Relaxed structures: P6/mmm YSi2(10-11) on P-3m1 CaMg2As2(0001)

6 cells of YSi2(10-11) on 8 of CaMg2As2(0001), with [2-1-1-3] along [5-4-10]; the film is strained by +1.7% and −1.2% in the plane and +0.3% along its normal. The learned potential PET-MAD placed the film on the substrate, for up to three pairs of terminations. DFT then relaxed up to 6 Å on each side of the interface, with the rest of the substrate held and the rest of the film rigid, and the same atoms of each slab alone.

The interface (48 As, 24 Ca, 48 Mg, 60 Si and 30 Y atoms), relaxed in r2SCAN+rVV10:
210
Lattice="-2.1677 11.2638 0 -10.8386 -3.7546 0 0 0 46.08" pbc="T T F"
Mg -8.674 -2.499 6.646
Mg -10.841 1.256 6.646
Mg -6.506 1.256 6.646
Mg -2.171 1.256 6.646
Mg -8.674 5.011 6.646
Mg -4.338 5.011 6.646
Mg -6.506 8.765 6.646
Mg -2.171 8.765 6.646
As -10.841 -1.248 7.265
As -6.505 -1.248 7.265
As -8.673 2.506 7.265
As -4.337 2.506 7.265
As -10.84 6.261 7.265
As -6.505 6.261 7.265
As -2.17 6.261 7.265
As -4.337 10.015 7.265
Ca -10.835 -3.75 9.099
Ca -8.667 0.004 9.099
Ca -4.332 0.004 9.099
Ca -10.835 3.759 9.099
Ca -6.5 3.759 9.099
Ca -2.164 3.759 9.099
Ca -8.667 7.513 9.099
Ca -4.332 7.513 9.099
As -8.671 -2.504 10.846
As -10.838 1.251 10.846
As -6.503 1.251 10.846
As -2.167 1.251 10.846
As -8.671 5.006 10.846
As -4.335 5.006 10.846
As -6.503 8.76 10.846
As -2.167 8.76 10.846
Mg -10.839 -1.252 11.665
Mg -6.503 -1.252 11.665
Mg -8.671 2.503 11.665
Mg -4.335 2.503 11.665
Mg -10.839 6.258 11.665
Mg -6.503 6.258 11.665
Mg -2.168 6.258 11.665
Mg -4.335 10.012 11.665
Mg -8.671 -2.503 13.567
Mg -10.839 1.251 13.567
Mg -6.503 1.251 13.567
Mg -2.168 1.251 13.567
Mg -8.671 5.006 13.567
Mg -4.335 5.006 13.567
Mg -6.503 8.761 13.567
Mg -2.168 8.761 13.567
As -10.839 -1.252 14.386
As -6.503 -1.252 14.386
As -8.671 2.503 14.386
As -4.335 2.503 14.386
As -10.839 6.258 14.386
As -6.503 6.258 14.386
As -2.168 6.258 14.386
As -4.335 10.012 14.386
Ca -8.671 0 16.166
Ca -4.335 0 16.166
Ca 0 0 16.166
Ca -10.839 3.755 16.166
Ca -6.503 3.755 16.166
Ca -2.168 3.755 16.166
Ca -8.671 7.509 16.166
Ca -4.335 7.509 16.166
As -8.671 -2.503 17.946
As -10.839 1.251 17.946
As -6.503 1.251 17.946
As -2.168 1.251 17.946
As -8.671 5.006 17.946
As -4.335 5.006 17.946
As -6.503 8.761 17.946
As -2.168 8.761 17.946
Mg -10.839 -1.252 18.764
Mg -6.503 -1.252 18.764
Mg -8.671 2.503 18.764
Mg -4.335 2.503 18.764
Mg -10.839 6.258 18.764
Mg -6.503 6.258 18.764
Mg -2.168 6.258 18.764
Mg -4.335 10.012 18.764
Mg -8.671 -2.503 20.666
Mg -10.839 1.251 20.666
Mg -6.503 1.251 20.666
Mg -2.168 1.251 20.666
Mg -8.671 5.006 20.666
Mg -4.335 5.006 20.666
Mg -6.503 8.761 20.666
Mg -2.168 8.761 20.666
As -4.332 10.001 21.436
As -6.518 -1.252 21.472
As -10.833 -1.25 21.509
As -8.668 2.5 21.515
As -4.345 2.511 21.504
As -10.83 6.242 21.474
As -6.491 6.224 21.465
As -2.157 6.235 21.49
Ca -4.334 -0.012 23.204
Ca -8.607 7.441 23.175
Ca -4.307 7.447 23.201
Ca -2.206 11.207 23.188
Ca -8.678 0.025 23.309
Ca -10.825 3.682 23.261
Ca -2.188 3.722 23.344
Ca -6.498 3.726 23.354
As -6.425 8.731 24.726
As -8.585 -2.617 24.918
As -2.195 1.131 24.945
As -2.137 8.737 24.898
As -6.601 1.125 25.2
As -8.581 5.008 25.15
As -10.914 1.157 25.254
As -4.363 4.983 25.263
Mg -6.302 -1.387 25.706
Mg -10.821 6.036 25.69
Mg -4.296 9.879 25.687
Mg -10.87 -1.421 25.815
Mg -6.466 6.407 25.84
Mg -4.363 2.372 25.896
Mg -2.196 6.343 25.948
Mg -8.745 2.504 26.021
Si -10.415 8.17 27.292
Si -10.998 3.904 28.038
Si -6.933 3.347 28.126
Si -4.203 8.379 28.093
Si -2.925 2.721 28.175
Si -9.807 -1.673 28.328
Si -8.342 8.959 28.303
Y -11.379 0.845 28.443
Y -4.606 5.154 28.427
Y -8.723 5.77 28.446
Y -7.445 0.309 28.539
Si -6.392 7.61 28.491
Y -3.596 -0.453 28.633
Y -12.604 6.351 28.594
Si -1.158 1.309 28.707
Si -2.345 7.062 28.712
Si -5.083 2.111 28.848
Si -9.106 2.769 28.851
Si -10.473 7.06 30.532
Si -6.547 6.395 30.609
Si -9.425 1.347 30.717
Si -2.571 5.72 30.662
Si -1.441 0.092 30.751
Si -5.435 0.733 30.75
Y -11.039 3.86 31.144
Y -9.985 -1.754 31.216
Y -3.1 2.621 31.186
Y -7.067 3.269 31.176
Y -4.182 8.241 31.166
Y -8.167 8.884 31.208
Si -3.588 -0.464 31.532
Si -7.581 0.168 31.524
Si -11.568 0.791 31.51
Si -4.719 5.192 31.503
Si -8.688 5.819 31.509
Si -12.567 6.42 31.526
Si -7.897 -1.325 33.329
Si -1.033 3.055 33.329
Si -5.007 3.681 33.329
Si -8.981 4.306 33.329
Si -2.117 8.687 33.329
Si -6.091 9.313 33.329
Y -1.548 0 33.775
Y -5.522 0.626 33.775
Y -9.497 1.252 33.775
Y -2.632 5.632 33.775
Y -6.606 6.258 33.775
Y -10.581 6.884 33.775
Si -10.012 -1.801 34.222
Si -3.148 2.579 34.222
Si -7.122 3.205 34.222
Si -11.096 3.831 34.222
Si -4.232 8.211 34.222
Si -8.206 8.837 34.222
Si -10.304 -3.391 35.948
Si -3.439 0.989 35.948
Si -7.413 1.615 35.948
Si -11.388 2.241 35.948
Si -4.523 6.621 35.948
Si -8.497 7.247 35.948
Y -7.923 -1.44 36.396
Y -1.058 2.94 36.396
Y -5.032 3.566 36.396
Y -9.007 4.192 36.396
Y -2.142 8.572 36.396
Y -6.116 9.198 36.396
Si -1.594 -0.18 36.803
Si -5.568 0.445 36.803
Si -9.542 1.071 36.803
Si -2.678 5.451 36.803
Si -6.652 6.077 36.803
Si -10.626 6.703 36.803
Si -5.801 -0.851 38.798
Si -9.775 -0.225 38.798
Si -2.91 4.155 38.798
Si -6.885 4.781 38.798
Si -10.859 5.407 38.798
Si -3.994 9.787 38.798
Y -10.296 -3.307 38.855
Y -3.431 1.073 38.855
Y -7.405 1.699 38.855
Y -11.38 2.324 38.855
Y -4.515 6.705 38.855
Y -8.489 7.331 38.855
Si -7.948 -1.521 39.563
Si -1.084 2.859 39.563
Si -5.058 3.485 39.563
Si -9.032 4.111 39.563
Si -2.168 8.491 39.563
Si -6.142 9.117 39.563

The strained slab of P6/mmm YSi2(10-11) alone (60 Si and 30 Y atoms), relaxed in r2SCAN+rVV10:
90
Lattice="-2.1677 11.2638 0 -10.8386 -3.7546 0 0 0 25.6" pbc="T T F"
Si -9.845 -1.827 6.992
Si -2.981 2.553 6.992
Si -6.955 3.179 6.992
Si -10.929 3.805 6.992
Si -4.065 8.185 6.992
Si -8.039 8.811 6.992
Y -3.524 -0.65 7.687
Y -7.498 -0.024 7.687
Y -11.473 0.602 7.687
Si -1.157 1.231 7.699
Si -5.131 1.857 7.699
Si -9.105 2.483 7.699
Y -4.608 4.982 7.687
Y -8.582 5.608 7.687
Y -12.556 6.234 7.687
Si -2.241 6.863 7.699
Si -6.215 7.489 7.699
Si -10.189 8.115 7.699
Si -1.389 -0.05 9.736
Si -5.364 0.576 9.736
Si -9.338 1.202 9.736
Si -2.473 5.582 9.736
Si -6.448 6.208 9.736
Si -10.422 6.834 9.736
Y -9.881 -1.929 10.165
Y -3.017 2.451 10.165
Y -6.991 3.077 10.165
Y -10.965 3.703 10.165
Y -4.101 8.083 10.165
Y -8.075 8.709 10.165
Si -3.524 -0.626 10.578
Si -7.498 0 10.578
Si -11.472 0.626 10.578
Si -4.608 5.006 10.578
Si -8.582 5.632 10.578
Si -12.556 6.258 10.578
Si -7.816 -1.529 12.355
Si -0.951 2.852 12.355
Si -4.926 3.477 12.355
Si -8.9 4.103 12.355
Si -2.035 8.484 12.355
Si -6.009 9.109 12.355
Y -1.467 -0.203 12.8
Y -5.441 0.423 12.8
Y -9.415 1.049 12.8
Y -2.551 5.429 12.8
Y -6.525 6.055 12.8
Y -10.499 6.681 12.8
Si -9.931 -2.004 13.248
Si -3.066 2.376 13.248
Si -7.04 3.002 13.248
Si -11.015 3.627 13.248
Si -4.15 8.008 13.248
Si -8.124 8.634 13.248
Si -3.358 0.786 14.974
Si -7.332 1.412 14.974
Si -11.306 2.037 14.974
Si -4.441 6.418 14.974
Si -8.416 7.044 14.974
Si -12.39 7.669 14.974
Y -7.841 -1.643 15.422
Y -0.977 2.737 15.422
Y -4.951 3.363 15.422
Y -8.925 3.988 15.422
Y -2.061 8.369 15.422
Y -6.035 8.995 15.422
Si -1.512 -0.384 15.829
Si -5.487 0.242 15.829
Si -9.461 0.868 15.829
Si -2.596 5.248 15.829
Si -6.57 5.874 15.829
Si -10.544 6.5 15.829
Si -5.719 -1.054 17.823
Si -9.693 -0.429 17.823
Si -2.829 3.952 17.823
Si -6.803 4.578 17.823
Si -10.777 5.203 17.823
Si -3.913 9.584 17.823
Y -10.214 -3.511 17.88
Y -3.35 0.87 17.88
Y -7.324 1.495 17.88
Y -11.298 2.121 17.88
Y -4.434 6.501 17.88
Y -8.408 7.127 17.88
Si -7.867 -1.724 18.589
Si -1.002 2.656 18.589
Si -4.976 3.282 18.589
Si -8.95 3.908 18.589
Si -2.086 8.288 18.589
Si -6.06 8.914 18.589
